Relaxed surfaces of MoW (Pm-3m)

Miller indices refer to the conventional cell with roughly a = 3.2 Å. A slab's termination, or an adsorbate's site, needn't be the most stable one. Unless it was free, the lattice is the bulk crystal's, which may come from another functional.

A (110) slab (4 Mo and 4 W atoms), relaxed in RPBE:
8
Lattice="3.1851 0 0 0 4.5045 0 0 0 21.4967" pbc="T T F"
Mo 0 0 7.428
W 1.593 2.252 7.467
W 1.593 0 9.606
Mo 0 2.252 9.624
Mo 0 0 11.873
W 1.593 2.252 11.89
W 1.593 0 14.029
Mo 0 2.252 14.069

A (110) slab with H2O added as an adsorbate (2 H, 8 Mo, 1 O and 8 W atoms), relaxed in RPBE with the first 8 atoms held:
19
Lattice="3.1851 4.5045 0 -3.1851 4.5045 0 0 0 21.4967" pbc="T T F"
Mo 0 0 6.178
W -1.593 2.252 6.217
W 1.593 2.252 6.217
Mo 0 4.504 6.178
Mo 0 2.252 8.374
W -1.593 4.504 8.356
W 1.593 4.504 8.356
Mo 0 6.757 8.374
Mo 0 0.016 10.633
Mo 0 4.488 10.63
W -1.587 6.757 10.635
W 1.587 6.757 10.635
W -1.588 4.5 12.754
W 1.588 4.5 12.754
Mo 0 6.756 12.818
Mo 0 2.265 12.926
O 0 2.164 15.359
H -0.774 1.575 15.47
H 0.774 1.575 15.47

A (110) slab with H2O added as an adsorbate (2 H, 8 Mo, 1 O and 8 W atoms), relaxed in RPBE with the first 8 atoms held:
19
Lattice="3.1851 4.5045 0 -3.1851 4.5045 0 0 0 21.4967" pbc="T T F"
Mo 0 0 6.178
W -1.593 2.252 6.217
W 1.593 2.252 6.217
Mo 0 4.504 6.178
Mo 0 2.252 8.374
W -1.593 4.504 8.356
W 1.593 4.504 8.356
Mo 0 6.757 8.374
W -1.593 2.268 10.646
Mo 0.002 4.504 10.619
Mo 3.183 4.504 10.619
W -1.593 6.74 10.65
Mo -0.003 2.253 12.788
W 1.592 4.504 12.778
Mo 0.002 6.757 12.788
W -1.593 4.491 12.895
O -1.599 4.52 15.28
H -2.383 5.091 15.425
H -0.822 5.099 15.43

A (110) slab with NH3 added as an adsorbate (3 H, 8 Mo, 1 N and 8 W atoms), relaxed in RPBE with the first 8 atoms held:
20
Lattice="3.1851 4.5045 0 -3.1851 4.5045 0 0 0 21.4967" pbc="T T F"
Mo 0 0 6.178
W -1.593 2.252 6.217
W 1.593 2.252 6.217
Mo 0 4.504 6.178
Mo 0 2.252 8.374
W -1.593 4.504 8.356
W 1.593 4.504 8.356
Mo 0 6.757 8.374
W -1.592 2.272 10.648
Mo 0.005 4.504 10.617
Mo 3.18 4.504 10.616
W -1.592 6.736 10.647
Mo 0 2.251 12.788
W 1.593 4.499 12.78
Mo 0.003 6.756 12.788
W -1.592 4.509 12.931
N -1.599 4.591 15.25
H -2.446 4.15 15.619
H -0.773 4.116 15.621
H -1.579 5.57 15.554
